Relaxed structures from a DFT study of an adatom of Hf on free-standing monolayer h-BN

They can include metastable forms and reference structures, such as a clean host or a free molecule. Learned potentials proposed many of the starting structures, and made any amorphous part.

A slab (B81HfN81, net moment 2 μB), relaxed in HSE06:
163
Lattice="22.4557 0 0 -11.2278 19.4472 0 0 0 16" pbc="T T F"
B 7.488 -0.001 0.046
B 9.982 -0.001 0.04
B 12.476 -0.001 0.045
N 7.488 1.44 0.048
N 9.982 1.44 0.043
N 12.477 1.44 0.048
B 8.735 2.16 0.046
B 11.23 2.16 0.045
N 8.735 3.6 0.047
N 11.23 3.6 0.046
B 7.488 4.321 0.049
B 9.982 4.321 0.046
B 12.477 4.321 0.048
N -2.494 5.763 0.05
N 4.993 5.761 0.049
N 7.487 5.761 0.047
N 9.982 5.761 0.046
N 12.477 5.761 0.046
N 14.972 5.761 0.048
N 17.467 5.762 0.05
B -3.741 6.482 0.045
B -1.246 6.483 0.045
B 1.25 6.482 0.045
B 3.745 6.482 0.046
B 6.24 6.481 0.046
B 8.735 6.481 0.046
B 11.23 6.481 0.046
B 13.724 6.481 0.045
B 16.219 6.482 0.045
N -3.741 7.922 0.036
N -1.246 7.923 0.035
N 1.25 7.922 0.036
N 3.745 7.922 0.04
N 6.24 7.922 0.043
N 8.735 7.922 0.047
N 11.23 7.922 0.046
N 13.725 7.922 0.043
N 16.22 7.922 0.039
B -4.988 8.642 0.036
B -2.493 8.643 0.033
B 0.002 8.643 0.033
B 2.497 8.642 0.036
B 4.992 8.642 0.041
B 7.487 8.642 0.046
B 9.982 8.642 0.049
B 12.477 8.642 0.046
B 14.972 8.642 0.04
N -4.988 10.083 0.032
N -2.493 10.083 0.028
N 0.002 10.083 0.028
N 2.497 10.083 0.032
N 4.992 10.082 0.039
N 7.487 10.082 0.048
N 12.477 10.082 0.048
N 14.973 10.082 0.039
B -6.236 10.802 0.036
B -3.741 10.803 0.029
B -1.246 10.803 0.027
B 1.249 10.803 0.029
B 3.744 10.802 0.036
B 6.239 10.802 0.046
B 13.725 10.802 0.046
N -6.235 12.243 0.036
N -3.74 12.243 0.028
N -1.246 12.243 0.025
N 1.249 12.243 0.028
N 3.744 12.243 0.036
N 6.239 12.242 0.05
N 13.726 12.242 0.05
B -7.483 12.962 0.045
B -4.988 12.963 0.033
B -2.493 12.964 0.027
B 0.002 12.964 0.027
B 2.497 12.963 0.032
B 4.991 12.962 0.045
N -4.988 14.404 0.035
N -2.493 14.404 0.028
N 0.002 14.404 0.028
N 2.496 14.404 0.034
N 4.991 14.403 0.049
B -6.235 15.124 0.045
B -3.74 15.124 0.033
B -1.246 15.124 0.029
B 1.249 15.124 0.032
B 3.743 15.124 0.044
N -3.74 16.565 0.036
N -1.246 16.565 0.032
N 1.249 16.565 0.035
N 3.743 16.564 0.049
B -4.987 17.285 0.045
B -2.493 17.285 0.035
B 0.002 17.285 0.035
B 2.496 17.285 0.044
N -4.987 18.726 0.05
N -2.493 18.726 0.039
N 0.002 18.726 0.039
N 2.496 18.726 0.049
B 2.503 -0.001 0.107
B 4.995 -0.001 0.064
B 14.97 -0.001 0.063
B 17.462 -0.001 0.106
N 0.003 1.447 0.139
N 2.499 1.44 0.104
N 4.993 1.44 0.067
N 14.971 1.44 0.066
N 17.466 1.44 0.103
N 19.961 1.447 0.139
B -1.246 2.167 0.118
B 1.253 2.165 0.107
B 3.746 2.161 0.079
B 6.241 2.16 0.056
B 13.724 2.16 0.055
B 16.218 2.161 0.078
B 18.712 2.164 0.107
N -1.246 3.604 0.077
N 1.251 3.603 0.077
N 3.745 3.601 0.067
N 6.24 3.6 0.054
N 13.724 3.6 0.053
N 16.219 3.601 0.066
N 18.714 3.603 0.076
B -2.494 4.323 0.068
B 0.003 4.323 0.068
B 2.499 4.322 0.064
B 4.993 4.321 0.056
B 14.972 4.321 0.055
B 17.466 4.322 0.064
N 0.002 5.763 0.05
N 2.498 5.762 0.05
N 9.982 10.082 0.053
B 8.735 10.802 0.056
B 11.23 10.802 0.056
N 8.734 12.242 0.066
N 11.23 12.242 0.066
B 7.486 12.961 0.064
B 9.982 12.962 0.079
B 12.478 12.961 0.064
N -7.482 14.403 0.05
N 7.485 14.402 0.076
N 9.982 14.402 0.103
N 12.479 14.402 0.077
B -8.729 15.122 0.068
B 6.238 15.122 0.067
B 8.732 15.119 0.107
B 11.232 15.119 0.107
N -8.728 16.563 0.078
N -6.234 16.565 0.05
N 6.236 16.563 0.077
N 8.729 16.56 0.139
N 11.236 16.56 0.139
B -9.972 17.282 0.118
B -7.48 17.285 0.069
B 4.989 17.285 0.067
B 7.481 17.281 0.117
N -9.971 18.723 0.139
N -7.48 18.726 0.077
N 4.989 18.726 0.076
N 7.48 18.723 0.139
B 0.018 0.009 0.211
B 19.946 0.008 0.211
B 9.982 17.266 0.211
N 9.982 18.726 0.231
Hf 9.981 18.724 2.647

A slab (B81HfN81, charge -1, net moment 1 μB), relaxed in HSE06:
163
Lattice="22.4557 0 0 -11.2278 19.4472 0 0 0 16" pbc="T T F"
B -2.496 8.643 6.65
N -4.991 10.083 6.638
N -2.497 10.084 6.627
N -0.002 10.084 6.64
B -3.744 10.804 6.627
B -1.249 10.803 6.626
B 1.246 10.803 6.648
N -3.744 12.244 6.621
N -1.249 12.244 6.616
N 1.245 12.243 6.64
B -4.993 12.965 6.642
B -2.497 12.964 6.618
B -0.002 12.964 6.627
N -2.496 14.404 6.622
N -0.002 14.404 6.628
B -3.745 15.125 6.643
B -1.25 15.125 6.629
N -1.249 16.565 6.641
B 9.978 -0.002 6.677
N 7.483 1.439 6.728
N 9.979 1.439 6.69
N 12.475 1.439 6.693
N 14.97 1.439 6.737
B 8.729 2.159 6.711
B 11.227 2.159 6.693
B 13.726 2.158 6.71
N 8.731 3.6 6.717
N 11.227 3.6 6.697
N 13.723 3.6 6.703
N 16.218 3.6 6.735
B 7.481 4.319 6.736
B 9.978 4.32 6.708
B 12.476 4.32 6.698
B 14.973 4.319 6.709
B 17.469 4.319 6.74
N -2.496 5.766 6.719
N -0.001 5.768 6.745
N 4.988 5.762 6.748
N 7.484 5.761 6.73
N 9.979 5.761 6.712
N 12.475 5.761 6.696
N 14.97 5.761 6.691
N 17.465 5.762 6.7
B -3.742 6.481 6.691
B -1.248 6.482 6.71
B 1.246 6.483 6.729
B 3.74 6.482 6.737
B 6.234 6.481 6.733
B 8.731 6.482 6.723
B 11.227 6.483 6.707
B 13.723 6.482 6.69
B 16.219 6.481 6.684
N -3.744 7.924 6.658
N -1.249 7.925 6.668
N 1.246 7.925 6.688
N 3.741 7.923 6.708
N 6.236 7.922 6.724
N 8.731 7.922 6.731
N 11.227 7.923 6.717
N 13.722 7.922 6.688
N 16.217 7.922 6.665
B -4.991 8.643 6.652
B -0.001 8.643 6.664
B 2.493 8.643 6.687
B 4.988 8.643 6.713
B 7.483 8.645 6.734
B 9.979 8.646 6.737
B 12.474 8.645 6.709
B 14.969 8.644 6.674
N 2.493 10.083 6.668
N 4.987 10.083 6.708
N 7.483 10.083 6.749
N 12.474 10.084 6.727
N 14.97 10.083 6.674
B -6.24 10.805 6.656
B 3.741 10.803 6.687
B 6.236 10.805 6.738
B 13.721 10.807 6.71
N -6.238 12.243 6.659
N 3.739 12.242 6.688
N 13.723 12.243 6.73
B -7.488 12.966 6.703
B 2.493 12.964 6.664
B 4.988 12.964 6.73
N -7.483 14.402 6.724
N -4.99 14.404 6.652
N 2.491 14.403 6.668
N 4.983 14.401 6.746
B -6.241 15.126 6.697
B 1.246 15.124 6.651
B 3.741 15.123 6.711
N -6.236 16.564 6.724
N -3.743 16.565 6.661
N 1.245 16.564 6.66
N 3.738 16.563 6.72
B -4.994 17.285 6.704
B -2.498 17.285 6.658
B -0.001 17.285 6.655
B 2.495 17.284 6.694
N -4.991 18.725 6.732
N -2.496 18.726 6.677
N -0.001 18.725 6.668
N 2.493 18.725 6.703
B -3.747 19.445 6.712
B 1.248 19.445 6.687
B 3.746 19.443 6.743
N 4.989 1.44 6.816
N 17.465 1.439 6.82
B 6.231 2.157 6.769
B 16.224 2.156 6.764
B 18.72 2.158 6.848
N -1.248 3.611 6.831
N 3.741 3.602 6.824
N 6.236 3.601 6.763
N 18.712 3.604 6.785
B -2.493 4.321 6.778
B 0 4.323 6.814
B 2.491 4.321 6.812
B 4.984 4.318 6.778
N 2.494 5.765 6.755
N 9.979 10.083 6.765
B 8.731 10.809 6.781
B 11.226 10.81 6.77
N 6.233 12.242 6.756
N 8.73 12.243 6.83
N 11.227 12.244 6.821
B 7.483 12.967 6.817
B 12.474 12.971 6.8
N 12.479 14.401 6.85
B -8.736 15.127 6.803
B 6.235 15.123 6.818
N -8.727 16.561 6.84
N 6.227 16.559 6.836
B -7.49 17.285 6.802
B 4.991 17.282 6.781
N -7.482 18.724 6.847
N 4.987 18.724 6.791
B -6.245 19.443 6.798
N 19.96 1.449 6.931
B -1.238 2.166 6.942
B 3.732 2.155 6.87
N 1.247 3.61 6.856
B 9.979 12.976 6.881
N 7.476 14.399 6.863
N 7.477 18.722 6.944
B 6.243 19.44 6.854
B 19.961 -0.001 6.996
N 2.496 1.443 6.962
B 1.238 2.163 6.965
N 9.977 14.401 6.983
B 8.724 15.133 6.986
B 11.231 15.138 6.98
B 7.486 17.271 6.959
B 12.475 17.281 6.999
B -8.743 19.436 6.964
N -0.001 1.47 7.062
N 8.703 16.548 7.095
N 11.247 16.551 7.097
N -9.962 18.718 7.075
N 9.973 18.73 7.054
B -0.008 0.01 7.304
B 9.966 17.286 7.377
Hf 10.257 18.545 9.384

A slab (B81HfN81, charge -1, net moment 1 μB), relaxed in HSE06:
163
Lattice="22.4557 0 0 -11.2278 19.4472 0 0 0 16" pbc="T T F"
B 9.98 0 6.837
N 9.98 1.441 6.849
N 9.98 5.763 6.848
B -3.742 6.484 6.841
B -1.247 6.484 6.832
B 1.247 6.484 6.841
B 6.236 6.482 6.849
B 8.732 6.483 6.846
B 11.228 6.483 6.846
B 13.725 6.482 6.849
B 16.22 6.482 6.849
N -3.743 7.927 6.802
N -1.247 7.927 6.792
N 1.248 7.927 6.802
N 3.743 7.924 6.818
N 6.238 7.924 6.832
N 8.733 7.924 6.839
N 11.228 7.924 6.839
N 13.723 7.924 6.832
N 16.218 7.925 6.818
B -4.99 8.644 6.8
B -2.495 8.644 6.785
B 0 8.644 6.785
B 2.495 8.644 6.8
B 4.989 8.644 6.82
B 7.485 8.645 6.835
B 9.98 8.646 6.841
B 12.476 8.645 6.835
B 14.971 8.644 6.819
N -4.99 10.085 6.783
N -2.495 10.086 6.764
N 0 10.086 6.765
N 2.495 10.085 6.783
N 4.99 10.085 6.811
N 7.485 10.085 6.836
N 9.98 10.086 6.847
N 12.475 10.085 6.837
N 14.971 10.085 6.811
B -6.237 10.805 6.797
B -3.742 10.804 6.77
B -1.247 10.804 6.76
B 1.248 10.804 6.771
B 3.742 10.805 6.797
B 6.238 10.807 6.829
B 13.723 10.807 6.829
N -6.236 12.244 6.8
N -3.741 12.245 6.767
N -1.247 12.245 6.755
N 1.247 12.245 6.768
N 3.741 12.244 6.8
N 6.237 12.245 6.842
N 13.724 12.245 6.843
B -7.484 12.966 6.831
B -4.989 12.965 6.788
B -2.495 12.965 6.764
B 0 12.965 6.764
B 2.495 12.965 6.789
B 4.989 12.966 6.831
N -4.987 14.404 6.801
N -2.494 14.405 6.773
N -0.001 14.405 6.773
N 2.492 14.404 6.802
B -6.236 15.126 6.84
B -3.742 15.126 6.795
B -1.247 15.126 6.779
B 1.247 15.126 6.795
B 3.741 15.126 6.84
N -3.739 16.565 6.814
N -1.247 16.565 6.796
N 1.245 16.565 6.814
B -2.495 17.286 6.813
B 0 17.286 6.813
N -2.494 18.726 6.831
N -0.001 18.727 6.831
B 7.485 -0.001 6.858
B 12.475 -0.001 6.858
N 4.992 1.44 6.941
N 7.486 1.441 6.87
N 12.475 1.441 6.87
N 14.968 1.44 6.937
B 6.234 2.159 6.901
B 8.731 2.16 6.859
B 11.229 2.16 6.859
B 13.726 2.159 6.899
N -1.248 3.623 6.937
N 3.743 3.602 6.943
N 6.238 3.602 6.891
N 8.733 3.602 6.86
N 11.228 3.602 6.859
N 13.723 3.602 6.889
N 16.217 3.603 6.939
B -2.494 4.326 6.921
B -0.001 4.326 6.922
B 2.491 4.32 6.929
B 4.986 4.319 6.9
B 7.483 4.321 6.868
B 9.98 4.321 6.855
B 12.477 4.321 6.867
B 14.974 4.32 6.898
B 17.469 4.32 6.926
N -2.496 5.77 6.854
N 0.001 5.77 6.854
N 2.495 5.765 6.867
N 4.99 5.763 6.864
N 7.485 5.763 6.854
N 12.475 5.763 6.853
N 14.97 5.763 6.864
N 17.465 5.765 6.866
B 3.741 6.482 6.85
B 8.733 10.809 6.853
B 11.228 10.809 6.854
N 8.733 12.247 6.877
N 11.228 12.247 6.878
B 7.485 12.971 6.879
B 9.981 12.973 6.902
B 12.476 12.971 6.881
N -7.48 14.403 6.853
N 4.986 14.403 6.853
N 7.483 14.405 6.919
N 12.478 14.405 6.922
B -8.729 15.127 6.909
B 6.235 15.127 6.906
N -6.23 16.563 6.868
N 3.736 16.563 6.867
N 6.226 16.559 6.948
B -7.481 17.285 6.931
B -4.988 17.286 6.851
B 2.494 17.286 6.851
B 4.986 17.285 6.927
N -4.985 18.725 6.874
N 2.49 18.726 6.873
B -6.237 19.445 6.927
B 3.742 19.445 6.924
B 3.735 2.156 6.989
B 16.225 2.157 6.982
N 1.248 3.607 6.97
N 18.712 3.608 6.968
N 9.98 14.407 6.952
B 8.732 15.136 6.975
B 11.229 15.136 6.98
N -8.721 16.559 6.953
N 8.728 16.565 7.047
B 7.474 17.29 7.045
N -7.473 18.723 6.965
N 4.978 18.723 6.959
N 2.498 1.441 7.073
N 17.462 1.441 7.06
N 19.962 1.456 7.146
B -1.246 2.181 7.075
B 1.242 2.162 7.082
B 18.717 2.163 7.073
N 11.233 16.565 7.057
B -9.967 17.291 7.058
B 9.981 17.294 7.102
N 7.451 18.708 7.133
B -8.731 19.435 7.07
B 6.236 19.437 7.056
N -0.003 1.456 7.156
N -9.943 18.707 7.157
N 9.98 18.725 7.156
B -11.206 19.42 7.4
B 8.714 19.421 7.353
Hf 21.213 0.642 9.245

A slab (B81HfN81, charge -2), relaxed in HSE06:
163
Lattice="22.4557 0 0 -11.2278 19.4472 0 0 0 16" pbc="T T F"
N -2.493 10.085 6.638
N 0.002 10.085 6.641
B -3.741 10.805 6.642
B -1.246 10.805 6.634
B 1.249 10.805 6.646
N -3.74 12.244 6.638
N -1.246 12.245 6.627
N 1.249 12.244 6.641
B -2.493 12.965 6.631
B 0.002 12.965 6.632
N -2.493 14.405 6.633
N 0.001 14.405 6.634
B -1.246 15.126 6.635
N -1.246 16.566 6.643
B 4.99 -0.002 6.746
B 7.486 0 6.688
B 9.982 0 6.668
B 12.479 0 6.684
B 14.975 -0.002 6.741
N 4.992 1.441 6.746
N 7.487 1.441 6.695
N 9.982 1.441 6.678
N 12.477 1.441 6.691
N 14.972 1.441 6.738
B 6.238 2.16 6.717
B 8.734 2.161 6.687
B 11.23 2.161 6.685
B 13.727 2.16 6.71
N 3.745 3.603 6.744
N 6.24 3.602 6.712
N 8.735 3.602 6.693
N 11.23 3.602 6.69
N 13.725 3.602 6.704
N 16.22 3.603 6.734
B 2.497 4.323 6.742
B 4.991 4.322 6.72
B 7.487 4.322 6.702
B 9.982 4.322 6.693
B 12.478 4.322 6.696
B 14.974 4.322 6.711
B 17.468 4.323 6.734
N -2.493 5.766 6.708
N 0.002 5.766 6.711
N 2.497 5.765 6.709
N 4.992 5.763 6.706
N 7.487 5.763 6.703
N 9.982 5.763 6.7
N 12.477 5.763 6.697
N 14.972 5.763 6.696
N 17.467 5.765 6.701
B -3.741 6.484 6.691
B -1.246 6.484 6.694
B 1.25 6.484 6.697
B 3.745 6.484 6.699
B 6.239 6.483 6.703
B 8.735 6.484 6.706
B 11.23 6.484 6.703
B 13.725 6.483 6.695
B 16.22 6.484 6.69
N -3.741 7.925 6.665
N -1.246 7.925 6.664
N 1.25 7.925 6.671
N 3.745 7.924 6.685
N 6.24 7.924 6.704
N 8.735 7.924 6.719
N 11.23 7.924 6.716
N 13.725 7.924 6.696
N 16.22 7.924 6.676
B -4.988 8.644 6.664
B -2.493 8.644 6.655
B 0.002 8.644 6.658
B 2.497 8.644 6.671
B 4.992 8.644 6.694
B 7.487 8.646 6.72
B 9.982 8.646 6.732
B 12.477 8.646 6.715
B 14.972 8.645 6.686
N -4.988 10.084 6.654
N 2.496 10.084 6.661
N 4.991 10.084 6.696
N 7.487 10.085 6.739
N 12.478 10.085 6.734
N 14.973 10.084 6.689
B -6.236 10.805 6.672
B 3.744 10.805 6.678
B 6.24 10.806 6.726
B 13.725 10.806 6.721
N -6.234 12.244 6.676
N 3.743 12.244 6.681
N 6.237 12.243 6.745
N 13.727 12.243 6.741
B -7.483 12.965 6.716
B -4.988 12.965 6.658
B 2.497 12.965 6.661
B 4.991 12.965 6.719
N -7.479 14.403 6.732
N -4.986 14.405 6.663
N 2.495 14.405 6.665
N 4.988 14.403 6.733
B -6.236 15.125 6.702
B -3.741 15.126 6.651
B 1.249 15.125 6.651
B 3.745 15.125 6.703
N -6.233 16.565 6.714
N -3.74 16.566 6.66
N 1.249 16.566 6.66
N 3.742 16.565 6.713
B -4.989 17.286 6.692
B -2.493 17.286 6.655
B 0.002 17.286 6.654
B 2.498 17.286 6.69
N -4.988 18.727 6.704
N -2.493 18.727 6.666
N 0.002 18.727 6.665
N 2.497 18.727 6.7
N 2.498 1.442 6.825
N 17.467 1.442 6.817
B 1.249 2.164 6.831
B 3.742 2.159 6.772
B 16.223 2.159 6.764
B 18.716 2.164 6.825
N -1.246 3.609 6.781
N 1.251 3.607 6.772
N 18.714 3.607 6.766
B -2.493 4.325 6.752
B 0.002 4.325 6.756
N 9.982 10.085 6.762
B 8.735 10.809 6.774
B 11.23 10.809 6.772
N 8.734 12.245 6.822
N 11.231 12.245 6.82
B 7.486 12.968 6.804
B 12.478 12.968 6.802
N 7.481 14.401 6.844
N 12.483 14.401 6.843
B -8.73 15.124 6.799
B 6.239 15.124 6.799
N -8.724 16.562 6.818
N 6.232 16.562 6.816
B -7.485 17.284 6.773
B 4.993 17.284 6.77
N -7.481 18.726 6.79
N 4.99 18.726 6.784
B 6.243 19.443 6.849
N 0.004 1.454 6.888
N 19.961 1.454 6.885
B -1.246 2.168 6.853
B 9.982 12.974 6.874
B 7.489 17.272 6.94
B 12.476 17.272 6.943
N -9.971 18.725 6.943
N 7.48 18.725 6.939
B -8.734 19.443 6.854
B 0.007 0.01 6.999
B 19.958 0.01 6.996
N 9.982 14.403 6.969
B 8.728 15.133 6.964
B 11.237 15.134 6.964
N 9.982 18.74 7.033
N 8.71 16.552 7.063
N 11.254 16.552 7.065
B 9.982 17.279 7.367
Hf 9.982 18.44 9.373

A slab (B81HfN81, charge -2), relaxed in HSE06:
163
Lattice="22.4557 0 0 -11.2278 19.4472 0 0 0 16" pbc="T T F"
B 9.982 0 6.82
B 12.477 0 6.817
B 14.971 -0.001 6.845
N 9.983 1.441 6.83
N 12.477 1.441 6.827
B 8.734 2.161 6.848
B 11.23 2.161 6.83
B 13.726 2.161 6.843
N 11.23 3.602 6.836
N 13.725 3.602 6.847
B 9.982 4.322 6.842
B 12.478 4.322 6.841
N 9.982 5.763 6.841
N 12.477 5.763 6.841
B 6.239 6.483 6.848
B 8.734 6.483 6.842
B 11.23 6.483 6.84
B 13.725 6.483 6.844
N -3.742 7.924 6.835
N -1.247 7.926 6.827
N 1.249 7.927 6.82
N 3.744 7.926 6.824
N 6.239 7.924 6.83
N 8.734 7.924 6.836
N 11.229 7.924 6.841
N 13.724 7.924 6.842
N 16.219 7.923 6.839
B -4.989 8.643 6.831
B -2.495 8.644 6.822
B 0.001 8.645 6.813
B 2.496 8.645 6.812
B 4.992 8.645 6.82
B 7.487 8.645 6.83
B 9.982 8.645 6.84
B 12.477 8.645 6.844
B 14.972 8.644 6.839
N -4.989 10.084 6.821
N -2.494 10.085 6.804
N 0.001 10.086 6.793
N 2.496 10.085 6.794
N 4.991 10.085 6.807
N 7.486 10.085 6.827
N 9.982 10.085 6.847
N 14.972 10.084 6.839
B -6.237 10.805 6.831
B -3.742 10.804 6.808
B -1.247 10.805 6.792
B 1.248 10.805 6.787
B 3.743 10.805 6.796
B 6.239 10.805 6.817
B 8.734 10.806 6.843
N -6.236 12.245 6.835
N -3.741 12.244 6.803
N -1.247 12.245 6.784
N 1.248 12.245 6.779
N 3.742 12.244 6.791
N 6.237 12.244 6.818
B -4.989 12.965 6.821
B -2.494 12.965 6.792
B 0.001 12.965 6.779
B 2.495 12.965 6.784
B 4.99 12.965 6.806
B 7.485 12.965 6.845
N -4.987 14.404 6.827
N -2.493 14.405 6.793
N 0.001 14.405 6.779
N 2.494 14.405 6.785
N 4.988 14.404 6.812
B -3.741 15.125 6.813
B -1.246 15.125 6.787
B 1.248 15.125 6.784
B 3.742 15.125 6.802
B 6.236 15.125 6.845
N -3.738 16.565 6.82
N -1.246 16.566 6.794
N 1.247 16.566 6.791
N 3.74 16.565 6.812
B -2.493 17.286 6.812
B 0.001 17.286 6.796
B 2.495 17.286 6.806
B 4.989 17.285 6.845
N -2.491 18.727 6.824
N 0.001 18.727 6.807
N 2.494 18.727 6.819
B 7.489 0 6.852
N 4.995 1.441 6.941
N 7.489 1.441 6.864
N 14.971 1.441 6.856
N 17.466 1.44 6.926
B 6.239 2.161 6.901
B 16.222 2.159 6.889
N 1.25 3.622 6.938
N 3.746 3.605 6.942
N 6.24 3.603 6.892
N 8.735 3.602 6.851
N 16.22 3.601 6.884
N 18.715 3.602 6.938
B -2.492 4.321 6.931
B 0.001 4.329 6.928
B 2.495 4.329 6.918
B 4.99 4.322 6.901
B 7.486 4.322 6.865
B 14.974 4.321 6.86
B 17.47 4.32 6.898
N -2.494 5.764 6.88
N 0 5.77 6.873
N 2.498 5.77 6.867
N 4.992 5.765 6.864
N 7.487 5.763 6.851
N 14.972 5.763 6.852
N 17.467 5.762 6.87
B -3.741 6.482 6.862
B -1.247 6.485 6.861
B 1.248 6.486 6.853
B 3.744 6.485 6.852
B 16.22 6.482 6.853
N 12.477 10.085 6.852
B 11.229 10.807 6.86
B 13.724 10.806 6.853
N 8.733 12.245 6.856
N 11.229 12.246 6.883
N 13.724 12.246 6.869
B -7.484 12.966 6.861
B 9.981 12.969 6.888
B 12.476 12.969 6.897
N -7.483 14.405 6.879
N 7.482 14.402 6.861
N 9.98 14.406 6.926
N 12.476 14.406 6.938
B -8.731 15.128 6.93
B -6.235 15.124 6.86
B 8.73 15.126 6.91
N -6.231 16.562 6.873
N 6.232 16.563 6.862
N 8.723 16.558 6.944
B -7.478 17.284 6.928
B -4.987 17.285 6.853
B 7.481 17.284 6.918
N -7.466 18.718 6.937
N -4.982 18.725 6.867
N 4.986 18.725 6.861
N 7.474 18.722 6.944
B -6.231 19.444 6.917
B 6.236 19.445 6.91
B 3.748 2.164 6.993
B 18.72 2.157 6.975
N -1.246 3.606 6.968
B 11.228 15.133 6.975
N -8.728 16.565 6.967
B 9.967 17.291 7.045
B 8.73 19.433 7.045
N 2.5 1.443 7.062
N 19.961 1.44 7.052
N 0.009 1.452 7.118
B -1.246 2.164 7.065
B 1.239 2.184 7.056
N 11.227 16.566 7.052
B -9.977 17.286 7.064
N -9.966 18.729 7.117
N 9.944 18.706 7.128
B -8.717 19.428 7.056
B 11.198 19.43 7.39
Hf 1.133 0.65 9.221

A slab (B81HfN81, charge +2, net moment 2 μB), relaxed in rev-vdW-DF2:
163
Lattice="22.5838 0 0 -11.2919 19.5581 0 0 0 16" pbc="T T F"
B 2.509 13.038 6.946
N 2.51 14.488 6.942
B 1.254 15.212 6.945
B 3.763 15.211 6.946
N 1.254 16.662 6.948
B 5.044 0 7.04
B 7.541 0.003 7.012
B 10.042 0.002 6.981
B 12.546 0.003 6.969
B 15.05 0.003 6.981
B 17.551 0.004 7.011
B 20.046 0.003 7.032
N 7.529 1.451 7.024
N 10.038 1.45 6.99
N 12.546 1.45 6.98
N 15.054 1.45 6.997
N 17.563 1.451 7.037
B 1.26 2.222 7.037
B 8.791 2.178 7.007
B 11.294 2.176 6.987
B 13.797 2.176 6.992
B 16.3 2.178 7.022
N 1.253 3.633 7.033
N 8.784 3.623 7.012
N 11.292 3.623 6.995
N 13.8 3.623 7.003
N 16.308 3.623 7.036
B 10.042 4.35 7.001
B 12.546 4.349 7
B 2.522 4.369 7.044
B 7.539 4.353 7.025
B 15.05 4.35 7.02
N -0.003 5.796 7.046
N 2.511 5.796 7.026
N 5.021 5.795 7.027
N 7.53 5.796 7.013
N 10.038 5.796 7.002
N 12.546 5.795 7.006
N 15.054 5.796 7.025
B -1.265 6.529 7.047
B 1.254 6.53 7.018
B 3.773 6.529 7.015
B 6.282 6.525 7.01
B 8.788 6.522 7.003
B 11.293 6.52 7.004
B 13.798 6.52 7.016
B 16.304 6.522 7.035
N -3.767 7.968 7.034
N -1.257 7.968 7.023
N 1.254 7.966 6.998
N 3.766 7.968 6.994
N 6.275 7.968 6.994
N 8.784 7.968 6.997
N 11.292 7.968 7.008
N 13.8 7.967 7.021
N 16.308 7.968 7.031
B -2.515 8.696 7.02
B -0.003 8.697 6.999
B 2.511 8.696 6.984
B 5.023 8.696 6.985
B 7.532 8.693 6.99
B 10.039 8.69 7.002
B 12.546 8.69 7.017
B 15.053 8.691 7.027
B 17.56 8.693 7.029
N -5.02 10.14 7.023
N -2.511 10.14 7.004
N -0.001 10.14 6.981
N 2.51 10.14 6.968
N 5.02 10.14 6.97
N 7.529 10.14 6.985
N 10.038 10.14 7.007
N 12.546 10.139 7.028
N 15.055 10.14 7.032
B -3.766 10.864 7.01
B -1.257 10.866 6.985
B 1.254 10.867 6.965
B 3.765 10.866 6.961
B 6.275 10.864 6.973
B 8.783 10.861 6.996
B 11.292 10.858 7.024
B 13.8 10.858 7.037
B 16.309 10.861 7.03
N -6.275 12.312 7.035
N -3.766 12.313 7.004
N -1.256 12.314 6.974
N 1.254 12.313 6.953
N 3.765 12.314 6.951
N 6.274 12.313 6.968
N 8.783 12.312 7.002
N 11.292 12.311 7.04
B -5.019 13.032 7.02
B -2.51 13.037 6.985
B -0.001 13.038 6.958
B 5.018 13.036 6.955
B 7.527 13.032 6.984
B 10.036 13.027 7.027
N -5.02 14.486 7.022
N -2.511 14.487 6.98
N -0.001 14.488 6.952
N 5.02 14.488 6.953
N 7.529 14.486 6.988
N 10.038 14.484 7.041
B -6.27 15.198 7.046
B -3.762 15.207 6.998
B -1.254 15.211 6.963
B 6.271 15.207 6.968
B 8.778 15.198 7.014
N -6.274 16.657 7.044
N -3.766 16.661 6.996
N -1.256 16.662 6.965
N 3.765 16.662 6.952
N 6.276 16.662 6.971
N 8.784 16.658 7.012
B -5.01 17.379 7.015
B -2.505 17.385 6.981
B 0.001 17.386 6.958
B 2.507 17.386 6.953
B 5.013 17.385 6.966
B 7.519 17.38 6.99
B 10.026 17.359 7.034
N -7.519 18.827 7.03
N -5.017 18.835 7.022
N -2.509 18.835 6.99
N 0 18.835 6.966
N 2.509 18.835 6.964
N 5.018 18.836 6.985
N 7.526 18.836 7.01
N 10.031 18.83 6.999
B -8.738 19.539 7.033
B 11.249 19.534 6.994
N 5.019 1.449 7.088
N 20.073 1.45 7.103
B 3.8 2.194 7.122
B 6.292 2.182 7.054
B 18.8 2.183 7.076
N -1.256 3.62 7.126
N 3.765 3.621 7.09
N 6.276 3.623 7.053
N 18.816 3.623 7.088
B -0.013 4.368 7.066
B 5.035 4.358 7.056
B 17.553 4.353 7.058
B 20.057 4.358 7.094
N -2.513 5.795 7.067
N 17.562 5.796 7.052
B 18.81 6.525 7.051
N 13.8 12.311 7.054
B 12.546 13.024 7.062
B 15.056 13.027 7.052
N -7.53 14.485 7.068
N 12.546 14.484 7.092
B 11.29 15.189 7.08
B 13.803 15.19 7.096
N -8.785 16.66 7.128
N 11.292 16.659 7.106
B -7.516 17.362 7.065
N 0.014 1.436 7.194
N 2.495 1.44 7.152
B 21.291 2.194 7.155
B 12.546 17.342 7.158
N -10.041 18.853 7.198
Hf 1.23 0.707 9.058
